Relaxed structures: Fm-3m Pt(100) on P213 CoSi(100)

5 cells of Pt(100) on 2 of CoSi(100), with [031] along [011]; the film is strained by −0.5% and −0.5% in the plane and +1.0% along its normal. The learned potential PET-MAD placed the film on the substrate, for up to three pairs of terminations. DFT then relaxed up to 6 Å on each side of the interface, with the rest of the substrate held and the rest of the film rigid, and the same atoms of each slab alone.

The strained slab of Fm-3m Pt(100) alone (Pt30), relaxed in r2SCAN+rVV10:
30
Lattice="4.3759 4.3759 0 -4.3759 4.3759 0 0 0 23.04" pbc="T T F"
Pt -0.222 3.124 6.628
Pt -2.848 4 6.629
Pt 3.279 4.875 6.629
Pt 0.654 5.749 6.629
Pt -1.972 6.625 6.629
Pt 0.651 1.369 8.554
Pt -1.974 2.244 8.554
Pt 1.526 3.995 8.554
Pt -1.099 4.87 8.555
Pt -0.224 7.496 8.554
Pt -0.225 3.115 10.531
Pt -2.85 3.99 10.531
Pt 3.276 4.865 10.531
Pt 0.651 5.741 10.531
Pt -1.975 6.616 10.531
Pt 0.654 1.363 12.505
Pt -1.972 2.238 12.505
Pt 1.529 3.988 12.505
Pt -1.097 4.863 12.505
Pt -0.222 7.489 12.505
Pt -0.221 3.113 14.483
Pt -2.847 3.988 14.483
Pt 3.28 4.864 14.483
Pt 0.654 5.739 14.483
Pt -1.972 6.614 14.483
Pt 0.655 1.364 16.412
Pt -1.971 2.24 16.412
Pt 1.53 3.99 16.412
Pt -1.096 4.865 16.412
Pt -0.22 7.49 16.412
